Relaxed structures: Pm-3m FeCo(110) on Pm-3m CoAl(110)

1 cell of FeCo(110) on 1 of CoAl(110), with [001] along [001]; the film is strained by −0.4% and −0.4% in the plane and +0.4% along its normal. The learned potential PET-MAD placed the film on the substrate, for up to three pairs of terminations. DFT then relaxed up to 6 Å on each side of the interface, with the rest of the substrate held and the rest of the film rigid, and the same atoms of each slab alone.

The interface (6 Al, 12 Co and 6 Fe atoms), relaxed in r2SCAN+rVV10:
24
Lattice="2.8165 0 0 0 3.9832 0 0 0 35.84" pbc="T T F"
Al 1.409 0.005 6.901
Co 0.001 1.994 7.059
Al 1.408 1.991 8.95
Co 0.001 3.982 8.997
Al 1.408 0 10.944
Co 0 1.992 10.954
Co 0 0 12.945
Al 1.408 1.991 12.938
Co 0 1.991 14.927
Al 1.408 3.983 14.942
Al 1.408 1.991 16.947
Co 0 3.982 16.963
Fe 1.408 3.982 18.938
Co 0 1.989 19.01
Fe 1.408 1.989 20.976
Co 0 3.981 20.967
Fe 1.408 0.002 22.98
Co 0 1.994 22.975
Fe 1.408 1.987 24.981
Co 0 3.979 24.981
Co 0 1.987 26.99
Fe 1.408 3.979 26.99
Fe 1.408 1.987 28.998
Co 0 3.979 28.998

The slab of Pm-3m CoAl(110) alone (6 Al and 6 Co atoms), relaxed in r2SCAN+rVV10:
12
Lattice="2.8165 0 0 0 3.9832 0 0 0 24" pbc="T T F"
Al 1.409 0.005 6.961
Co 0.001 1.994 7.119
Al 1.408 1.991 9.01
Co 0.001 3.982 9.056
Al 1.408 0 11.004
Co 0 1.992 11.013
Co 0 0 12.995
Al 1.408 1.992 13.007
Al 1.408 0 15.005
Co 0 1.992 14.97
Co 0 0 16.911
Al 1.408 1.992 17.067

The strained slab of Pm-3m FeCo(110) alone (6 Co and 6 Fe atoms), relaxed in r2SCAN+rVV10:
12
Lattice="2.8165 0 0 0 3.9832 0 0 0 24" pbc="T T F"
Fe 1.408 0.003 6.986
Co 0 1.995 7.099
Co 0 0.004 9.009
Fe 1.408 1.995 8.988
Fe 1.408 0.001 11.006
Co 0 1.993 11.01
Co 0 0.001 13.004
Fe 1.408 1.993 13.004
Fe 1.408 0.001 15.013
Co 0 1.993 15.013
Co 0 0.001 17.021
Fe 1.408 1.993 17.021
